Relaxed crystal structures

TlBSe2S (Cc), relaxed in vdW-DF-cx:
{"group": "Cc", "cell": {"a": 7.057, "b": 12.012, "c": 5.867, "beta": 116.06}, "sites": [["Tl", "4a", 0, 0.1771, 0], ["B", "4a", 0.067, 0.4762, 0.6341], ["Se", "4a", 0.2896, 0.0659, 0.5597], ["Se", "4a", 0.4485, 0.1738, 0.9457], ["S", "4a", 0.2333, 0.4564, 0.9882]]}

TlLuSe2 (R-3m), relaxed in vdW-DF-cx:
{"group": "R-3m", "cell": {"a": 4.036, "c": 23.041}, "sites": [["Tl", "3a", 0, 0, 0], ["Lu", "3b", 0, 0, 0.5], ["Se", "6c", 0, 0, 0.2346]]}

TlPt2Se3 (P-3m1), relaxed in vdW-DF-cx:
{"group": "P-3m1", "cell": {"a": 7.475, "c": 5.615}, "sites": [["Pt", "1a", 0, 0, 0], ["Pt", "3e", 0.5, 0, 0], ["Tl", "2d", "1/3", "2/3", 0.3492], ["Se", "6i", 0.831, 0.169, 0.2249]]}

Tl3TaSe4 (I-43m), relaxed in vdW-DF-cx:
{"group": "I-43m", "cell": {"a": 7.826}, "sites": [["Ta", "2a", 0, 0, 0], ["Tl", "6b", 0, 0.5, 0.5], ["Se", "8c", 0.1776, 0.1776, 0.1776]]}

TlAu3Se2 (P-3m1), relaxed in vdW-DF-cx:
{"group": "P-3m1", "cell": {"a": 5.859, "c": 5.155}, "sites": [["Tl", "1a", 0, 0, 0], ["Au", "3f", 0.5, 0, 0.5], ["Se", "2d", "1/3", "2/3", 0.1454]]}

TlAuSe (Cmcm), relaxed in vdW-DF-cx:
{"group": "Cmcm", "cell": {"a": 6.412, "b": 7.765, "c": 6.655}, "sites": [["Au", "4a", 0, 0, 0], ["Se", "4c", 0, 0.2328, 0.25], ["Tl", "4c", 0, 0.657, 0.25]]}

TlAgSe (Pnma), relaxed in vdW-DF-cx:
{"group": "Pnma", "cell": {"a": 8.152, "b": 4.645, "c": 7.51}, "sites": [["Tl", "4c", -0.0086, 0.25, 0.6782], ["Ag", "4c", 0.1749, 0.25, 0.0872], ["Se", "4c", 0.3197, 0.25, 0.4024]]}

Tl3SeF (R3c), relaxed in vdW-DF-cx:
{"group": "R3c", "cell": {"a": 7.276, "c": 17.974}, "sites": [["F", "6a", 0, 0, 0.01], ["Se", "6a", 0, 0, 0.3076], ["Tl", "18b", 0.4057, -0.0114, 0.2761]]}

Tl3SeF (R-3), relaxed in vdW-DF-cx:
{"group": "R-3", "cell": {"a": 7.024, "c": 20.053}, "sites": [["Se", "6c", 0, 0, 0.3403], ["F", "6c", 0, 0, 0.0761], ["Tl", "18f", 0.3117, -0.0054, 0.2363]]}

TlLuSe2 (P63/mmc), relaxed in vdW-DF-cx:
{"group": "P6_3/mmc", "cell": {"a": 4.022, "c": 15.436}, "sites": [["Lu", "2a", 0, 0, 0], ["Tl", "2d", "1/3", "2/3", 0.75], ["Se", "4f", "1/3", "2/3", 0.1018]]}

Tl2AuTaSe4 (C2), relaxed in vdW-DF-cx:
{"group": "C2", "cell": {"a": 12.165, "b": 5.837, "c": 7.227, "beta": 120.48}, "sites": [["Ta", "2a", 0, 0.25, 0], ["Au", "2a", 0, 0.7525, 0], ["Tl", "4c", 0.1719, -0.0092, 0.6238], ["Se", "4c", 0.0531, 0.4746, 0.3186], ["Se", "4c", 0.19, 0.029, 0.0892]]}
